Relaxed point defects in As7In8Te2Rb (P-4m2)

Each is one defect in a periodic cell, named by the atoms that it adds and removes. Nearby atoms may have rearranged, and its site needn't be the most stable one. Unless it was free, the lattice is the bulk crystal's, which may come from another functional.

One interstitial Te atom (As35In40Rb5Te11, charge -2), relaxed in r2SCAN:
91
Lattice="-8.6919 -4.3459 0 -4.3459 8.6919 0 0 4.3459 -29.162" pbc="T T T"
As -4.299 4.35 -29.153
As -8.648 4.357 -29.157
As -4.303 8.698 -29.158
In -10.822 4.35 -27.654
In -2.115 4.341 -27.661
In -10.8 8.709 -27.656
In -6.476 4.355 -27.65
In -6.47 8.7 -27.644
As -6.458 2.185 -26.172
As -10.817 6.53 -26.186
As -6.472 6.525 -26.167
As -2.128 6.513 -26.193
As -6.449 10.871 -26.164
In -8.65 2.147 -24.685
In -4.277 2.217 -24.656
In -8.657 6.51 -24.661
In -4.293 6.515 -24.666
In -4.273 10.876 -24.643
As -8.611 0.007 -23.17
As -8.582 4.31 -23.222
As -4.26 4.379 -23.152
As -8.642 8.709 -23.238
As -4.172 8.682 -23.197
In -6.41 8.688 -21.828
In -6.42 0.126 -21.644
In -6.443 4.181 -21.637
In -10.68 4.285 -21.632
In -2.075 4.398 -21.625
As -6.628 6.519 -20.392
As -2.22 2.129 -20.328
As -10.812 6.529 -20.321
As -6.823 2.144 -20.049
As -2.122 6.522 -20.035
In -4.489 2.091 -18.919
In -4.511 6.486 -18.916
In -4.367 10.88 -18.933
In -8.706 6.608 -18.743
In -9.725 2.11 -17.518
Te -3.939 4.261 -17.287
Te -8.048 -0.164 -17.207
Te -8.078 4.475 -17.171
Te -4.248 8.704 -17.225
Te -8.415 8.784 -16.988
Rb -1.795 2.671 -14.852
Rb -10.834 5.868 -14.881
Rb -6.326 2.093 -14.756
Te -9.913 2.154 -14.761
Rb -4.379 6.42 -14.758
Rb -7.477 6.638 -14.378
Te -8.567 0.025 -12.2
Te -8.636 4.188 -12.154
Te -4.397 8.817 -12.218
Te -4.408 0.119 -12.138
Te -4.364 4.219 -12.145
In -10.863 4.345 -10.526
In -2.093 4.368 -10.547
In -6.542 8.749 -10.462
In -6.545 -0.03 -10.365
In -6.521 4.357 -10.396
As -10.844 2.177 -8.997
As -2.142 2.225 -8.961
As -6.477 6.566 -8.95
As -6.481 2.174 -8.9
As -10.815 6.464 -8.927
In -8.663 -2.181 -7.478
In -8.679 2.18 -7.481
In -4.297 2.192 -7.455
In -8.639 6.511 -7.456
In -4.3 6.535 -7.481
As -8.665 0.002 -5.98
As -4.304 0.005 -5.969
As -8.653 4.341 -5.956
As -4.307 4.369 -5.963
As -4.307 8.697 -5.962
In -6.487 0.014 -4.493
In -2.135 0 -4.475
In -6.478 4.35 -4.47
In -10.828 4.363 -4.471
In -2.134 4.354 -4.477
As -6.481 -2.154 -2.984
As -10.82 2.183 -2.982
As -6.474 2.175 -2.98
As -2.134 2.178 -2.983
As -6.476 6.524 -2.976
In -8.652 -2.161 -1.485
In -8.648 2.182 -1.484
In -4.302 2.175 -1.48
In -8.654 6.532 -1.487
In -4.299 6.527 -1.482
As -12.979 4.357 0.002
As -8.635 4.358 -0.002

One interstitial As atom (As36In40Rb5Te10, charge +1), relaxed in r2SCAN:
91
Lattice="-8.6919 -4.3459 0 -4.3459 8.6919 0 0 4.3459 -29.162" pbc="T T T"
In -10.858 4.318 -27.674
In -6.523 4.325 -27.687
In -2.181 4.333 -27.694
In -10.859 8.661 -27.7
In -6.513 8.673 -27.696
As -6.532 2.139 -26.195
As -10.86 6.497 -26.178
As -6.518 6.502 -26.185
As -2.185 6.488 -26.16
As -6.546 10.85 -26.193
In -8.694 2.125 -24.686
In -4.373 2.137 -24.695
In -8.683 6.509 -24.686
In -4.363 6.479 -24.669
In -4.366 10.849 -24.725
As -8.689 -0.053 -23.169
As -8.672 4.316 -23.209
As -4.386 4.291 -23.159
As -8.729 8.674 -23.157
As -4.385 8.686 -23.211
In -10.872 4.358 -21.793
In -2.189 4.276 -21.718
In -6.542 8.679 -21.697
In -6.55 4.269 -21.643
In -10.887 8.642 -21.631
As -2.236 6.518 -20.324
As -10.831 6.429 -20.153
As -6.597 6.497 -20.195
As -6.649 2.109 -20.093
As -2.187 2.134 -20.131
In -4.388 6.57 -18.809
In -4.408 2.015 -18.716
In -4.323 10.665 -18.694
In -8.93 2.196 -18.631
In -8.685 6.441 -18.591
Te -4.289 4.327 -16.976
Te -8.289 -0.275 -16.808
Te -8.322 4.287 -16.82
Te -8.716 8.635 -16.817
Te -4.231 8.557 -16.847
As -1.863 5.434 -16.675
Rb -2.084 2.222 -14.571
Rb -10.713 6.382 -14.456
Rb -6.522 2.154 -14.38
Rb -6.385 6.591 -14.45
Rb -10.828 2.374 -13.725
Te -8.62 -0.022 -12.316
Te -4.294 0.031 -12.336
Te -4.312 4.311 -12.304
Te -8.573 4.482 -12.221
Te -4.358 8.841 -12.228
In -6.456 0.023 -10.548
In -2.114 4.316 -10.541
In -10.814 4.435 -10.494
In -6.419 4.372 -10.465
In -6.532 8.716 -10.494
As -10.826 2.188 -9.088
As -6.476 2.176 -9.026
As -2.155 2.188 -9.001
As -10.818 6.578 -8.998
As -6.466 6.55 -9.004
In -8.662 -2.159 -7.511
In -8.672 2.177 -7.549
In -4.325 2.185 -7.498
In -8.642 6.528 -7.506
In -4.278 6.543 -7.531
As -8.674 0.019 -6.029
As -4.315 0.007 -6.013
As -8.669 4.34 -6.037
As -4.32 4.37 -6.028
As -4.307 8.704 -6.024
In -6.499 0.002 -4.526
In -2.14 -0.004 -4.52
In -10.833 4.349 -4.517
In -6.499 4.349 -4.53
In -2.153 4.344 -4.521
As -6.504 -2.171 -3.023
As -10.853 2.171 -3.024
As -6.506 2.174 -3.03
As -2.157 2.169 -3.024
As -6.505 6.514 -3.024
In -8.679 -2.185 -1.524
In -8.681 2.159 -1.529
In -4.335 2.167 -1.529
In -8.68 6.514 -1.524
In -4.334 6.506 -1.524
As -8.692 -0.013 -0.02
As -4.35 -0.006 -0.024
As -8.684 4.332 -0.029
As -4.333 4.333 -0.018
As -4.347 8.678 -0.021

One interstitial As atom (As36In40Rb5Te10, charge +3), loosely relaxed in r2SCAN:
91
Lattice="-8.6919 -4.3459 0 -4.3459 8.6919 0 0 4.3459 -29.162" pbc="T T T"
In -10.878 4.346 -27.71
In -6.516 4.361 -27.712
In -2.182 4.359 -27.708
In -10.87 8.703 -27.701
In -6.519 8.698 -27.707
As -6.516 2.193 -26.179
As -10.878 6.517 -26.182
As -6.523 6.527 -26.171
As -2.181 6.529 -26.168
As -6.522 10.875 -26.187
In -8.691 2.204 -24.711
In -4.341 2.172 -24.711
In -8.705 6.513 -24.716
In -4.353 6.533 -24.689
In -4.358 10.893 -24.708
As -8.689 0.036 -23.175
As -4.326 4.338 -23.165
As -8.706 8.68 -23.178
As -4.375 8.726 -23.163
As -8.696 4.361 -23.126
In -6.523 0.011 -21.71
In -10.899 4.336 -21.703
In -6.494 4.371 -21.704
In -2.149 4.416 -21.698
In -6.554 8.643 -21.701
As -2.182 2.181 -20.25
As -6.432 6.493 -20.124
As -2.265 6.565 -20.121
As -6.519 2.167 -20.017
As -10.87 6.552 -20.008
In -4.497 10.646 -18.656
In -8.828 2.387 -18.636
In -4.209 2.404 -18.648
In -8.553 6.324 -18.632
In -4.35 6.527 -18.498
As -6.531 0.001 -18.279
Te -8.818 -0.012 -16.885
Te -8.589 8.715 -16.881
Te -8.694 4.355 -16.677
Te -4.144 4.375 -16.703
Te -4.56 8.682 -16.707
Rb -10.884 2.241 -14.299
Rb -6.493 2.219 -14.33
Rb -10.902 6.498 -14.342
Rb -6.512 6.469 -14.296
Rb -2.182 2.186 -14.214
Te -8.689 0.039 -12.34
Te -4.355 -0.026 -12.341
Te -8.697 4.355 -12.307
Te -4.345 4.358 -12.302
Te -4.353 8.71 -12.297
In -6.522 0.001 -10.544
In -6.522 4.348 -10.521
In -10.868 4.35 -10.516
In -2.165 4.358 -10.529
In -6.538 8.689 -10.532
As -6.518 2.169 -9.054
As -2.176 2.178 -9.06
As -10.87 6.529 -9.05
As -10.863 2.177 -9.041
As -6.525 6.523 -9.047
In -8.7 -2.171 -7.543
In -8.686 2.175 -7.536
In -4.346 2.178 -7.544
In -8.696 6.525 -7.538
In -4.349 6.522 -7.537
As -8.695 0.002 -6.046
As -4.346 0.006 -6.044
As -4.35 4.348 -6.046
As -8.692 4.351 -6.045
As -4.347 8.696 -6.044
In -6.521 0.001 -4.544
In -2.173 0.004 -4.541
In -10.864 4.349 -4.542
In -2.175 4.348 -4.545
In -6.522 4.351 -4.54
As -6.519 -2.17 -3.034
As -10.87 2.175 -3.036
As -6.528 2.175 -3.037
As -2.172 2.178 -3.036
As -6.521 6.523 -3.033
In -4.351 2.179 -1.555
In -8.692 -2.167 -1.544
In -8.699 2.175 -1.542
In -8.693 6.523 -1.541
In -4.348 6.523 -1.541
As -8.696 0.005 -0.021
As -4.348 0.01 -0.033
As -0.004 0.007 -0.022
As -8.696 4.349 -0.021
As -4.353 4.346 -0.032

One interstitial As atom (As36In40Rb5Te10, charge -1), loosely relaxed in r2SCAN:
91
Lattice="-8.6919 -4.3459 0 -4.3459 8.6919 0 0 4.3459 -29.162" pbc="T T T"
In -10.944 4.364 -27.651
In -6.598 4.357 -27.651
In -2.249 4.364 -27.651
In -10.944 8.712 -27.649
In -6.6 8.707 -27.647
As -10.967 6.538 -26.157
As -6.623 6.53 -26.158
As -2.283 6.538 -26.157
As -6.616 10.884 -26.157
As -6.622 2.19 -26.147
In -8.808 2.193 -24.629
In -4.446 2.205 -24.628
In -8.801 6.542 -24.629
In -4.46 6.533 -24.625
In -4.45 10.874 -24.625
As -8.82 0.016 -23.148
As -8.833 4.369 -23.141
As -4.461 4.368 -23.124
As -8.785 8.721 -23.147
As -4.463 8.701 -23.132
In -6.628 0.007 -21.652
In -10.994 4.327 -21.578
In -6.661 4.401 -21.626
In -2.285 4.372 -21.585
In -6.628 8.717 -21.589
As -6.704 2.205 -20.184
As -11.113 6.544 -20.165
As -2.386 2.19 -20.083
As -6.726 6.549 -20.098
As -2.414 6.508 -20.062
In -4.616 2.11 -18.568
In -8.868 2.209 -18.637
In -8.979 6.635 -18.615
In -4.603 10.802 -18.506
In -4.667 6.624 -18.413
Te -3.237 8.74 -17.127
As -9.223 8.702 -16.999
Te -8.287 4.404 -16.947
Te -8.681 0.025 -16.831
Te -4.225 4.339 -16.818
Te -6.576 8.673 -16.848
Rb -6.435 2.176 -14.666
Rb -10.765 2.16 -14.617
Rb -10.747 6.589 -14.589
Rb -2.102 2.407 -14.4
Rb -6.439 6.309 -14.353
Te -4.314 0.019 -12.366
Te -4.316 8.712 -12.384
Te -8.643 0.052 -12.319
Te -8.688 4.32 -12.326
Te -4.311 4.335 -12.277
In -6.466 0.016 -10.578
In -6.518 4.344 -10.558
In -10.871 4.354 -10.586
In -6.484 8.706 -10.609
In -2.122 4.364 -10.55
As -10.868 2.194 -9.053
As -2.16 2.173 -9.067
As -10.859 6.528 -9.073
As -6.521 6.539 -9.077
As -6.515 2.176 -9.049
In -8.686 -2.164 -7.558
In -4.338 2.183 -7.556
In -8.693 6.53 -7.561
In -4.358 6.529 -7.557
In -8.697 2.184 -7.549
As -8.715 0.009 -6.048
As -4.367 0.009 -6.049
As -8.711 4.36 -6.047
As -4.366 4.357 -6.049
As -4.367 8.702 -6.048
In -6.545 0.012 -4.534
In -2.199 0.01 -4.533
In -10.89 4.356 -4.534
In -6.543 4.355 -4.532
In -2.199 4.358 -4.533
As -6.566 -2.162 -3.032
As -10.911 2.184 -3.029
As -6.567 2.183 -3.028
As -2.223 2.184 -3.03
As -6.565 6.529 -3.03
In -8.745 -2.16 -1.515
In -8.745 2.186 -1.509
In -4.399 2.185 -1.508
In -8.744 6.532 -1.512
In -4.398 6.533 -1.51
As -8.766 0.011 -0.012
As -4.419 0.012 -0.01
As -0.072 0.016 -0.013
As -8.767 4.36 -0.01
As -4.422 4.36 -0.01

One interstitial As atom (As36In40Rb5Te10, charge -3), loosely relaxed in r2SCAN:
91
Lattice="-8.6919 -4.3459 0 -4.3459 8.6919 0 0 4.3459 -29.162" pbc="T T T"
In -10.866 4.346 -27.718
In -6.513 4.359 -27.671
In -2.181 4.354 -27.664
In -10.859 8.685 -27.665
In -6.53 8.68 -27.672
As -6.501 2.179 -26.196
As -10.873 6.491 -26.206
As -6.524 6.521 -26.16
As -2.17 6.549 -26.206
As -6.547 10.859 -26.197
In -8.684 2.171 -24.683
In -4.363 10.877 -24.688
In -4.351 2.168 -24.628
In -8.721 6.501 -24.636
In -4.326 6.543 -24.641
As -8.695 0.003 -23.219
As -4.238 4.364 -23.163
As -4.39 8.723 -23.158
As -8.663 4.324 -23.149
As -8.825 8.674 -23.149
In -10.877 4.362 -21.65
In -6.415 4.412 -21.667
In -6.636 8.636 -21.669
In -6.619 0.07 -21.453
In -2.099 4.293 -21.482
As -2.177 1.97 -20.07
As -6.497 2.396 -20.056
As -6.514 6.524 -20.124
As -2.175 6.626 -20.071
As -10.852 6.428 -20.044
As -8.709 0.011 -19.733
In -4.333 2.174 -18.644
In -8.674 6.482 -18.613
In -4.344 6.549 -18.625
In -8.64 2.11 -18.28
In -4.385 10.939 -18.278
Te -4.289 4.375 -16.817
Te -8.752 8.664 -16.816
Te -8.671 4.393 -16.682
Te -4.376 8.636 -16.697
Te -8.684 -0.022 -16.072
Rb -6.518 6.526 -14.661
Rb -2.263 2.1 -14.609
Rb -6.432 2.234 -14.615
Rb -2.223 6.565 -14.565
Rb -10.817 6.463 -14.547
Te -4.373 -0.013 -12.354
Te -8.68 4.335 -12.364
Te -4.327 4.362 -12.351
Te -4.362 8.698 -12.353
Te -8.696 0.007 -12.344
In -6.557 0 -10.58
In -10.863 4.344 -10.603
In -6.506 4.346 -10.602
In -2.144 4.348 -10.577
In -6.543 8.698 -10.599
As -10.873 2.182 -9.082
As -6.509 2.18 -9.085
As -2.19 2.169 -9.079
As -10.859 6.51 -9.087
As -6.521 6.52 -9.096
In -8.695 -2.178 -7.59
In -8.689 2.18 -7.589
In -4.351 2.171 -7.568
In -8.689 6.51 -7.585
In -4.352 6.528 -7.578
As -8.693 0.002 -6.091
As -4.348 -0.011 -6.08
As -8.69 4.345 -6.075
As -4.345 4.351 -6.078
As -4.352 8.696 -6.073
In -6.523 -0.008 -4.567
In -2.178 -0.005 -4.558
In -10.866 4.346 -4.561
In -6.516 4.346 -4.559
In -2.17 4.346 -4.565
As -6.519 -2.176 -3.058
As -10.869 2.172 -3.065
As -6.519 2.167 -3.072
As -2.17 2.171 -3.066
As -6.523 6.517 -3.057
In -8.691 2.168 -1.552
In -4.347 2.172 -1.551
In -8.691 -2.185 -1.536
In -8.694 6.518 -1.526
In -4.349 6.524 -1.537
As -8.679 -0.004 -0.059
As -4.362 4.344 -0.059
As -4.345 0.01 -0.045
As -8.697 4.332 -0.048
As -4.347 8.688 -0.028

One interstitial As atom (As36In40Rb5Te10, charge +2, atomic moments summing to 0.5 μB), loosely relaxed in r2SCAN:
91
Lattice="-8.6919 -4.3459 0 -4.3459 8.6919 0 0 4.3459 -29.162" pbc="T T T"
In -10.873 4.351 -27.699
In -6.52 4.354 -27.7
In -2.178 4.355 -27.698
In -10.869 8.7 -27.693
In -6.523 8.7 -27.699
As -6.517 2.186 -26.172
As -10.877 6.523 -26.173
As -6.529 6.529 -26.174
As -2.175 6.526 -26.171
As -6.524 10.875 -26.174
In -8.691 2.195 -24.693
In -4.345 2.177 -24.685
In -8.703 6.525 -24.694
In -4.354 6.532 -24.696
In -4.357 10.891 -24.686
As -4.335 4.355 -23.166
As -8.717 8.69 -23.15
As -4.365 8.71 -23.168
As -8.675 0.03 -23.149
As -8.694 4.36 -23.148
In -6.505 4.35 -21.69
In -10.886 4.362 -21.697
In -2.158 4.409 -21.693
In -6.541 8.656 -21.695
In -6.522 0.012 -21.64
As -2.179 2.185 -20.23
As -6.523 2.198 -20.059
As -10.868 6.514 -20.062
As -6.463 6.501 -20.13
As -2.235 6.562 -20.13
In -4.25 2.348 -18.661
In -4.452 10.705 -18.664
In -8.79 2.342 -18.638
In -8.599 6.363 -18.639
In -4.35 6.528 -18.551
As -6.523 -0.011 -17.924
Te -8.93 -0.004 -16.792
Te -8.461 8.717 -16.795
Te -8.695 4.355 -16.706
Te -4.146 4.371 -16.748
Te -4.557 8.689 -16.748
Rb -6.493 2.22 -14.391
Rb -10.905 6.488 -14.395
Rb -10.89 2.247 -14.329
Rb -6.502 6.458 -14.332
Rb -2.178 2.181 -14.227
Te -8.683 0.036 -12.353
Te -4.363 -0.017 -12.35
Te -4.348 4.348 -12.306
Te -8.7 4.355 -12.326
Te -4.352 8.699 -12.31
In -6.525 0.004 -10.557
In -6.54 8.689 -10.55
In -6.532 4.348 -10.538
In -10.865 4.354 -10.536
In -2.159 4.36 -10.547
As -10.865 2.179 -9.055
As -6.52 2.172 -9.063
As -2.179 2.178 -9.073
As -10.87 6.53 -9.061
As -6.526 6.523 -9.059
In -8.7 -2.172 -7.554
In -4.346 2.178 -7.553
In -8.69 2.175 -7.546
In -8.698 6.525 -7.547
In -4.35 6.524 -7.549
As -8.696 0.001 -6.055
As -4.348 0.006 -6.053
As -4.351 4.35 -6.055
As -8.695 4.35 -6.054
As -4.347 8.697 -6.053
In -6.522 0.003 -4.548
In -2.175 0.003 -4.546
In -10.866 4.349 -4.545
In -2.177 4.349 -4.548
In -6.523 4.352 -4.545
As -6.52 -2.169 -3.04
As -10.868 2.175 -3.04
As -6.525 2.177 -3.042
As -2.175 2.177 -3.041
As -6.521 6.523 -3.039
In -8.694 -2.168 -1.542
In -8.696 2.175 -1.54
In -4.35 2.178 -1.547
In -8.694 6.523 -1.539
In -4.348 6.524 -1.541
As -8.696 0.004 -0.024
As -4.349 0.008 -0.029
As -0.003 0.006 -0.024
As -4.352 4.349 -0.029
As -8.696 4.35 -0.024

One interstitial As atom (As36In40Rb5Te10, charge -2, atomic moments summing to 0.6 μB), loosely relaxed in r2SCAN:
91
Lattice="-8.6919 -4.3459 0 -4.3459 8.6919 0 0 4.3459 -29.162" pbc="T T T"
In -10.863 4.344 -27.717
In -6.51 4.358 -27.68
In -2.176 4.352 -27.669
In -10.862 8.681 -27.669
In -6.532 8.678 -27.677
As -6.506 2.181 -26.205
As -10.874 6.491 -26.207
As -6.523 6.518 -26.166
As -2.168 6.543 -26.206
As -6.539 10.857 -26.203
In -8.684 2.176 -24.684
In -4.327 6.545 -24.651
In -4.36 10.869 -24.683
In -4.351 2.174 -24.648
In -8.717 6.497 -24.647
As -8.693 0.004 -23.22
As -4.267 4.363 -23.175
As -8.782 8.679 -23.17
As -4.381 8.71 -23.151
As -8.665 4.332 -23.147
In -6.429 4.387 -21.655
In -6.616 8.661 -21.656
In -10.872 4.35 -21.636
In -6.574 0.059 -21.522
In -2.125 4.303 -21.533
As -2.159 2.02 -20.063
As -6.52 2.338 -20.057
As -6.521 6.523 -20.132
As -10.873 6.457 -20.045
As -2.167 6.59 -20.048
As -8.701 0.007 -19.741
In -4.337 2.175 -18.64
In -8.678 6.511 -18.614
In -4.362 6.53 -18.616
In -8.64 2.091 -18.253
In -4.386 10.95 -18.255
Te -4.307 4.364 -16.815
Te -8.737 8.677 -16.814
Te -8.683 4.398 -16.71
Te -4.363 8.642 -16.712
Te -8.69 -0.008 -16.069
Rb -2.261 2.097 -14.597
Rb -6.437 2.246 -14.603
Rb -6.524 6.518 -14.639
Rb -10.822 6.463 -14.542
Rb -2.218 6.567 -14.547
Te -8.698 -0.002 -12.344
Te -4.367 -0.011 -12.333
Te -8.683 4.334 -12.334
Te -4.331 4.353 -12.334
Te -4.365 8.702 -12.338
In -6.56 0.004 -10.581
In -10.871 4.348 -10.595
In -6.504 4.349 -10.591
In -2.141 4.348 -10.58
In -6.541 8.697 -10.59
As -10.869 2.18 -9.081
As -6.512 2.18 -9.08
As -2.184 2.171 -9.078
As -10.866 6.516 -9.083
As -6.52 6.522 -9.086
In -8.697 -2.182 -7.588
In -8.69 2.179 -7.588
In -4.348 2.173 -7.571
In -8.693 6.513 -7.585
In -4.348 6.525 -7.58
As -8.694 -0.001 -6.09
As -4.347 -0.006 -6.078
As -8.691 4.346 -6.075
As -4.346 4.352 -6.076
As -4.352 8.693 -6.07
In -6.523 -0.008 -4.572
In -2.179 0 -4.557
In -10.864 4.344 -4.564
In -6.517 4.348 -4.562
In -2.17 4.347 -4.568
As -6.518 -2.177 -3.064
As -10.87 2.171 -3.064
As -6.518 2.168 -3.076
As -2.17 2.177 -3.063
As -6.524 6.519 -3.058
In -8.689 2.17 -1.556
In -4.35 2.174 -1.551
In -8.688 -2.181 -1.539
In -8.696 6.517 -1.532
In -4.351 6.521 -1.537
As -8.678 0.001 -0.061
As -4.342 0.007 -0.051
As -8.698 4.334 -0.052
As -4.362 4.342 -0.057
As -4.346 8.689 -0.035

One interstitial Rb atom (As35In40Rb6Te10, charge +1), relaxed in r2SCAN:
91
Lattice="-8.6919 -4.3459 0 -4.3459 8.6919 0 0 4.3459 -29.162" pbc="T T T"
In -10.883 4.309 -27.666
In -6.534 4.316 -27.671
In -2.186 4.313 -27.667
In -10.876 8.652 -27.665
In -6.531 8.658 -27.666
As -6.535 2.136 -26.175
As -10.875 6.477 -26.16
As -6.545 6.482 -26.162
As -2.191 6.479 -26.161
As -6.534 10.831 -26.165
In -8.704 2.132 -24.677
In -4.367 2.103 -24.68
In -4.37 6.447 -24.674
In -8.71 6.46 -24.653
In -4.361 10.825 -24.674
As -8.694 -0.034 -23.167
As -4.385 4.263 -23.17
As -8.739 8.635 -23.152
As -4.372 8.636 -23.198
As -8.689 4.284 -23.145
In -10.894 4.31 -21.713
In -2.195 4.276 -21.721
In -6.544 8.587 -21.712
In -6.551 -0.027 -21.625
In -6.525 4.228 -21.624
As -2.12 2.084 -20.239
As -6.521 6.436 -20.174
As -10.898 6.457 -20.174
As -2.292 6.465 -20.236
As -6.54 2.099 -20.034
In -8.886 2.09 -18.72
In -4.204 2.123 -18.697
In -8.708 6.438 -18.735
In -4.352 10.709 -18.661
In -4.392 6.508 -18.631
Te -8.928 -0.154 -16.944
Te -8.898 4.317 -16.935
Te -4.262 4.335 -16.887
Te -8.492 8.567 -16.943
Te -4.361 8.623 -16.81
Rb -6.574 2.019 -16.125
Rb -10.897 6.541 -14.691
Rb -6.516 6.429 -14.648
Rb -2.248 2.119 -14.491
Rb -10.812 2.175 -14.508
Rb -6.485 2.217 -13.01
Te -4.342 8.702 -12.352
Te -8.726 -0.182 -12.254
Te -4.281 -0.171 -12.243
Te -8.766 4.505 -12.24
Te -4.286 4.594 -12.217
In -6.51 -0.153 -10.456
In -10.935 4.34 -10.507
In -6.449 8.74 -10.521
In -2.15 4.374 -10.444
In -6.535 4.548 -10.45
As -6.518 2.194 -9.137
As -10.846 2.201 -8.984
As -2.182 2.188 -8.998
As -10.885 6.45 -8.924
As -6.501 6.637 -8.924
In -8.731 -2.162 -7.452
In -8.638 2.204 -7.536
In -4.391 2.179 -7.548
In -4.308 6.532 -7.454
In -8.693 6.539 -7.445
As -8.692 0.04 -6.017
As -4.373 0.038 -6.001
As -8.669 4.345 -5.998
As -4.353 4.333 -6.016
As -4.349 8.704 -5.97
In -6.537 0.012 -4.488
In -2.193 0.009 -4.494
In -10.851 4.353 -4.493
In -6.509 4.352 -4.484
In -2.176 4.353 -4.512
As -6.522 -2.168 -3.003
As -10.877 2.172 -3.009
As -6.531 2.178 -2.991
As -2.178 2.181 -3.007
As -6.533 6.525 -3
In -8.699 -2.191 -1.503
In -8.709 2.157 -1.499
In -4.352 2.162 -1.503
In -8.703 6.508 -1.494
In -4.358 6.509 -1.503
As -8.708 -0.021 -0.003
As -4.357 -0.011 -0.002
As -8.705 4.329 -0.001
As -4.36 4.332 -0.005
As -4.357 8.673 -0.001

One interstitial In atom (As35In41Rb5Te10, charge +3), loosely relaxed in r2SCAN:
91
Lattice="-8.6919 -4.3459 0 -4.3459 8.6919 0 0 4.3459 -29.162" pbc="T T T"
In -10.874 4.338 -27.717
In -6.512 4.352 -27.719
In -2.175 4.35 -27.722
In -10.864 8.691 -27.712
In -6.517 8.69 -27.717
As -6.511 2.18 -26.184
As -10.874 6.511 -26.183
As -6.522 6.521 -26.176
As -2.171 6.515 -26.175
As -6.519 10.868 -26.192
In -8.682 2.192 -24.719
In -4.336 2.155 -24.72
In -8.703 6.499 -24.719
In -4.347 6.518 -24.711
In -4.358 10.887 -24.718
As -8.682 0.028 -23.174
As -4.327 4.325 -23.176
As -8.699 8.666 -23.177
As -4.362 8.713 -23.178
As -8.691 4.346 -23.126
In -6.516 0.001 -21.717
In -10.9 4.337 -21.715
In -6.483 4.353 -21.714
In -2.15 4.425 -21.718
In -6.538 8.616 -21.721
As -2.171 2.173 -20.305
As -6.41 6.465 -20.135
As -2.28 6.572 -20.133
As -6.523 2.128 -19.997
As -10.855 6.564 -19.999
In -4.172 2.403 -18.675
In -4.515 10.639 -18.677
In -8.861 2.392 -18.65
In -8.519 6.299 -18.65
In -4.346 6.517 -18.485
In -6.514 -0.001 -18.159
Te -8.985 -0.013 -16.923
Te -8.391 8.704 -16.926
Te -8.687 4.346 -16.691
Te -4.207 4.35 -16.71
Te -4.474 8.687 -16.715
Rb -10.876 2.211 -14.261
Rb -6.493 2.197 -14.294
Rb -10.89 6.492 -14.299
Rb -6.506 6.471 -14.261
Rb -2.177 2.169 -14.186
Te -8.679 0.019 -12.337
Te -4.354 -0.028 -12.34
Te -8.693 4.346 -12.318
Te -4.345 4.342 -12.304
Te -4.347 8.691 -12.302
In -6.519 -0.003 -10.536
In -10.861 4.346 -10.52
In -6.523 4.342 -10.523
In -2.16 4.35 -10.53
In -6.534 8.683 -10.533
As -6.521 2.167 -9.052
As -2.175 2.17 -9.061
As -10.868 6.522 -9.051
As -10.863 2.171 -9.047
As -6.524 6.517 -9.049
In -8.699 -2.179 -7.544
In -8.69 2.171 -7.536
In -4.346 2.173 -7.546
In -8.696 6.521 -7.539
In -4.347 6.518 -7.542
As -8.694 -0.004 -6.051
As -4.347 4.343 -6.05
As -4.346 0.001 -6.047
As -8.692 4.347 -6.048
As -4.346 8.69 -6.047
In -6.521 -0.001 -4.55
In -2.173 0 -4.546
In -10.864 4.345 -4.547
In -6.521 4.348 -4.549
In -2.174 4.344 -4.549
As -6.518 -2.173 -3.042
As -10.865 2.17 -3.041
As -6.525 2.172 -3.044
As -2.169 2.173 -3.041
As -6.519 6.518 -3.039
In -8.689 -2.175 -1.551
In -4.349 2.173 -1.563
In -8.692 6.518 -1.552
In -4.344 6.516 -1.552
In -8.696 2.171 -1.549
As -8.693 -0.001 -0.025
As -4.345 0.005 -0.039
As -8.692 4.346 -0.029
As -4.349 4.34 -0.037
As -4.344 8.69 -0.031
